Relaxed point defects in ScNi4P2 (P42/mnm)

Each is one defect in a periodic cell, named by the atoms that it adds and removes. Nearby atoms may have rearranged, and its site needn't be the most stable one. Unless it was free, the lattice is the bulk crystal's, which may come from another functional.

One interstitial H atom (HNi16P8Sc4), relaxed in r2SCAN with the lattice free:
29
Lattice="0 0 -7.028 -6.9602 0 17.5701 0 6.9602 -17.5701" pbc="T T T"
Ni -0.552 4.668 -15.813
Ni -2.316 6.389 -15.827
P -1.963 5.053 -14.066
Ni -0.548 4.728 -12.285
Ni -2.308 6.403 -12.295
Ni -4.036 5.795 -10.553
Ni -1.181 2.927 -10.549
P -1.941 5.016 -10.54
Ni -1.241 2.931 -7.049
Ni -4.05 5.802 -7.022
P -1.566 1.515 -5.268
Sc -3.479 3.487 -5.273
P -5.422 5.427 -5.28
P -1.53 1.538 -1.766
Sc -3.474 3.478 -1.759
P -5.386 5.45 -1.754
Sc -0.001 0 -0.005
Ni -2.916 1.17 -0.011
Ni -5.771 4.038 -0.007
Ni -2.902 1.163 3.52
P -4.989 1.912 3.504
Ni -5.711 4.034 3.493
H -6.956 3.483 4.389
Ni -4.644 0.562 5.275
Ni -6.404 2.237 5.285
P -5.012 1.949 7.03
Ni -4.636 0.576 8.771
Ni -6.4 2.298 8.785
Sc -6.952 0.005 14.051
